Relaxed structures: R-3m Bi2Se3(0001) on P4/nmm BaHfN2(001)

6 cells of Bi2Se3(0001) on 5 of BaHfN2(001), with [1-210] along [100]; the film is strained by −0.6% and −4.3% in the plane and +2.6% along its normal. The learned potential PET-MAD placed the film on the substrate, for up to three pairs of terminations. DFT then relaxed up to 6 Å on each side of the interface, with the rest of the substrate held and the rest of the film rigid, and the same atoms of each slab alone.

The interface (30 Ba, 36 Bi, 30 Hf, 60 N and 54 Se atoms), relaxed in r2SCAN+rVV10:
210
Lattice="4.1228 0 0 0 20.6139 0 0 0 67.2" pbc="T T F"
Ba 0.004 2.057 7.045
Ba 0.004 6.18 7.045
Ba 0.004 10.303 7.045
Ba 0.004 14.426 7.045
Ba 0.004 18.548 7.045
N 2.055 4.116 7.394
N 2.055 8.239 7.394
N 2.055 12.362 7.394
N 2.055 16.484 7.394
N 2.055 20.607 7.394
Hf 2.061 4.12 9.357
Hf 2.061 8.243 9.357
Hf 2.061 12.366 9.357
Hf 2.061 16.489 9.357
Hf 2.061 20.611 9.357
N 0 -0.001 10.078
N 2.062 2.059 10.08
N 0 4.122 10.078
N 2.062 6.182 10.08
N 0 8.244 10.078
N 2.062 10.305 10.08
N 0 12.367 10.078
N 2.062 14.428 10.08
N 0 16.49 10.078
N 2.062 18.55 10.08
Hf 0.001 2.061 10.789
Hf 0.001 6.184 10.789
Hf 0.001 10.306 10.789
Hf 0.001 14.429 10.789
Hf 0.001 18.552 10.789
N 0 2.061 12.768
N 0 6.184 12.768
N 0 10.307 12.768
N 0 14.43 12.768
N 0 18.553 12.768
Ba 2.061 0 12.985
Ba 2.061 4.123 12.985
Ba 2.061 8.246 12.985
Ba 2.061 12.368 12.985
Ba 2.061 16.491 12.985
Ba 0 2.061 15.517
Ba 0 6.184 15.517
Ba 0 10.307 15.517
Ba 0 14.43 15.517
Ba 0 18.553 15.517
N 2.061 0 15.735
N 2.061 4.123 15.735
N 2.061 8.246 15.735
N 2.061 12.368 15.735
N 2.061 16.491 15.735
Hf 2.061 0 17.715
Hf 2.061 4.123 17.715
Hf 2.061 8.246 17.715
Hf 2.061 12.368 17.715
Hf 2.061 16.491 17.715
N 0 0 18.429
N 2.061 2.061 18.429
N 0 4.123 18.429
N 2.061 6.184 18.429
N 0 8.246 18.429
N 2.061 10.307 18.429
N 0 12.368 18.429
N 2.061 14.43 18.429
N 0 16.491 18.429
N 2.061 18.553 18.429
Hf 0 2.061 19.144
Hf 0 6.184 19.144
Hf 0 10.307 19.144
Hf 0 14.43 19.144
Hf 0 18.553 19.144
N 0 2.061 21.124
N 0 6.184 21.124
N 0 10.307 21.124
N 0 14.43 21.124
N 0 18.553 21.124
Ba 2.061 0 21.341
Ba 2.061 4.123 21.341
Ba 2.061 8.246 21.341
Ba 2.061 12.368 21.341
Ba 2.061 16.491 21.341
Ba 0 2.061 23.873
Ba 0 6.184 23.873
Ba 0 10.307 23.873
Ba 0 14.43 23.873
Ba 0 18.553 23.873
N 2.061 0 24.09
N 2.061 4.123 24.09
N 2.061 8.246 24.09
N 2.061 12.368 24.09
N 2.061 16.491 24.09
Hf 2.062 4.122 26.078
Hf 2.058 8.251 26.08
Hf 2.06 12.37 26.078
Hf 2.06 16.491 26.078
Hf 2.059 20.608 26.08
N 2.059 6.185 26.75
N 2.059 2.059 26.752
N 0.003 4.122 26.767
N 4.114 8.253 26.754
N 2.061 10.312 26.759
N 0.001 12.371 26.758
N 2.053 14.431 26.761
N 0 16.491 26.756
N 2.063 18.548 26.764
N 4.115 20.606 26.755
Hf 4.119 2.049 27.486
Hf 4.119 6.195 27.485
Hf 0.004 10.311 27.495
Hf 4.106 14.431 27.491
Hf 0.007 18.548 27.497
N 4.092 2.062 29.441
N 4.097 6.184 29.439
N 4.105 14.435 29.447
N 0.01 10.322 29.452
N 0.01 18.535 29.456
Ba 1.893 4.119 29.828
Ba 1.904 12.376 29.913
Ba 1.968 16.482 29.906
Ba 2.336 8.264 29.981
Ba 2.333 20.587 29.982
Se 0.657 14.466 32.885
Se 0.609 0.707 32.961
Se 0.613 7.591 32.971
Se 2.711 11.008 32.964
Se 2.702 17.923 32.964
Se 2.733 4.154 33.055
Bi 2.671 1.809 34.634
Bi 0.67 5.296 34.645
Bi 2.666 8.719 34.636
Bi 0.673 12.164 34.588
Bi 2.676 15.552 34.591
Bi 0.654 19 34.606
Se 0.628 2.931 36.528
Se 0.631 9.819 36.543
Se 2.696 13.243 36.541
Se 0.659 16.661 36.548
Se 2.707 6.382 36.56
Se 2.691 20.101 36.559
Bi 0.638 0.588 38.576
Bi 2.699 4.024 38.576
Bi 0.638 7.459 38.576
Bi 2.699 10.895 38.576
Bi 0.638 14.331 38.576
Bi 2.699 17.766 38.576
Se 2.698 1.713 40.188
Se 0.636 5.148 40.188
Se 2.698 8.584 40.188
Se 0.636 12.02 40.188
Se 2.698 15.455 40.188
Se 0.636 18.891 40.188
Se 0.642 2.933 42.994
Se 2.703 6.369 42.994
Se 0.642 9.804 42.994
Se 2.703 13.24 42.994
Se 0.642 16.676 42.994
Se 2.703 20.111 42.994
Bi 0.643 0.621 44.603
Bi 2.705 4.057 44.603
Bi 0.643 7.492 44.603
Bi 2.705 10.928 44.603
Bi 0.643 14.364 44.603
Bi 2.705 17.799 44.603
Se 2.702 1.749 46.583
Se 0.64 5.184 46.583
Se 2.702 8.62 46.583
Se 0.64 12.056 46.583
Se 2.702 15.491 46.583
Se 0.64 18.927 46.583
Bi 0.638 2.878 48.565
Bi 2.699 6.314 48.565
Bi 0.638 9.75 48.565
Bi 2.699 13.186 48.565
Bi 0.638 16.621 48.565
Bi 2.699 20.057 48.565
Se 0.636 0.568 50.177
Se 2.698 4.003 50.177
Se 0.636 7.439 50.177
Se 2.698 10.875 50.177
Se 0.636 14.31 50.177
Se 2.698 17.746 50.177
Se 2.703 1.788 52.983
Se 0.642 5.223 52.983
Se 2.703 8.659 52.983
Se 0.642 12.095 52.983
Se 2.703 15.53 52.983
Se 0.642 18.966 52.983
Bi 0.643 2.912 54.592
Bi 2.705 6.347 54.592
Bi 0.643 9.783 54.592
Bi 2.705 13.219 54.592
Bi 0.643 16.654 54.592
Bi 2.705 20.09 54.592
Se 0.645 0.578 56.552
Se 2.706 4.014 56.552
Se 0.645 7.45 56.552
Se 2.706 10.885 56.552
Se 0.645 14.321 56.552
Se 2.706 17.757 56.552
Bi 2.702 1.684 58.529
Bi 0.641 5.12 58.529
Bi 2.702 8.555 58.529
Bi 0.641 11.991 58.529
Bi 2.702 15.427 58.529
Bi 0.641 18.862 58.529
Se 0.641 2.803 60.123
Se 2.703 6.239 60.123
Se 0.641 9.674 60.123
Se 2.703 13.11 60.123
Se 0.641 16.545 60.123
Se 2.703 19.981 60.123

The strained slab of R-3m Bi2Se3(0001) alone (36 Bi and 54 Se atoms), relaxed in r2SCAN+rVV10:
90
Lattice="4.1228 0 0 0 20.6139 0 0 0 40.32" pbc="T T F"
Se 0.622 0.717 6.623
Se 2.684 4.153 6.622
Se 0.62 7.588 6.623
Se 2.683 11.024 6.619
Se 0.621 14.46 6.619
Se 2.684 17.896 6.62
Bi 2.682 1.835 8.215
Bi 0.621 5.27 8.215
Bi 2.68 8.707 8.214
Bi 0.62 12.142 8.211
Bi 2.681 15.578 8.211
Bi 0.621 19.012 8.213
Se 0.62 2.934 10.191
Se 2.681 6.37 10.19
Se 0.619 9.806 10.19
Se 2.68 13.24 10.189
Se 0.619 16.676 10.19
Se 2.68 20.112 10.19
Bi 0.616 0.595 12.154
Bi 2.677 4.03 12.154
Bi 0.616 7.466 12.154
Bi 2.677 10.902 12.154
Bi 0.616 14.337 12.154
Bi 2.677 17.773 12.154
Se 2.676 1.719 13.766
Se 0.615 5.155 13.766
Se 2.676 8.591 13.766
Se 0.615 12.026 13.766
Se 2.676 15.462 13.766
Se 0.615 18.897 13.766
Se 0.62 2.939 16.572
Se 2.681 6.375 16.572
Se 0.62 9.811 16.572
Se 2.681 13.246 16.572
Se 0.62 16.682 16.572
Se 2.681 20.118 16.572
Bi 0.621 0.627 18.181
Bi 2.683 4.063 18.181
Bi 0.621 7.499 18.181
Bi 2.683 10.934 18.181
Bi 0.621 14.37 18.181
Bi 2.683 17.806 18.181
Se 2.68 1.755 20.161
Se 0.619 5.191 20.161
Se 2.68 8.627 20.161
Se 0.619 12.062 20.161
Se 2.68 15.498 20.161
Se 0.619 18.933 20.161
Bi 0.616 2.885 22.143
Bi 2.677 6.321 22.143
Bi 0.616 9.756 22.143
Bi 2.677 13.192 22.143
Bi 0.616 16.628 22.143
Bi 2.677 20.063 22.143
Se 0.615 0.574 23.755
Se 2.676 4.01 23.755
Se 0.615 7.445 23.755
Se 2.676 10.881 23.755
Se 0.615 14.317 23.755
Se 2.676 17.752 23.755
Se 2.681 1.794 26.561
Se 0.62 5.23 26.561
Se 2.681 8.666 26.561
Se 0.62 12.101 26.561
Se 2.681 15.537 26.561
Se 0.62 18.973 26.561
Bi 0.621 2.918 28.17
Bi 2.683 6.354 28.17
Bi 0.621 9.789 28.17
Bi 2.683 13.225 28.17
Bi 0.621 16.66 28.17
Bi 2.683 20.096 28.17
Se 0.623 0.585 30.13
Se 2.684 4.021 30.13
Se 0.623 7.456 30.13
Se 2.684 10.892 30.13
Se 0.623 14.328 30.13
Se 2.684 17.763 30.13
Bi 2.68 1.69 32.107
Bi 0.619 5.126 32.107
Bi 2.68 8.562 32.107
Bi 0.619 11.997 32.107
Bi 2.68 15.433 32.107
Bi 0.619 18.869 32.107
Se 0.62 2.809 33.701
Se 2.681 6.245 33.701
Se 0.62 9.681 33.701
Se 2.681 13.116 33.701
Se 0.62 16.552 33.701
Se 2.681 19.988 33.701
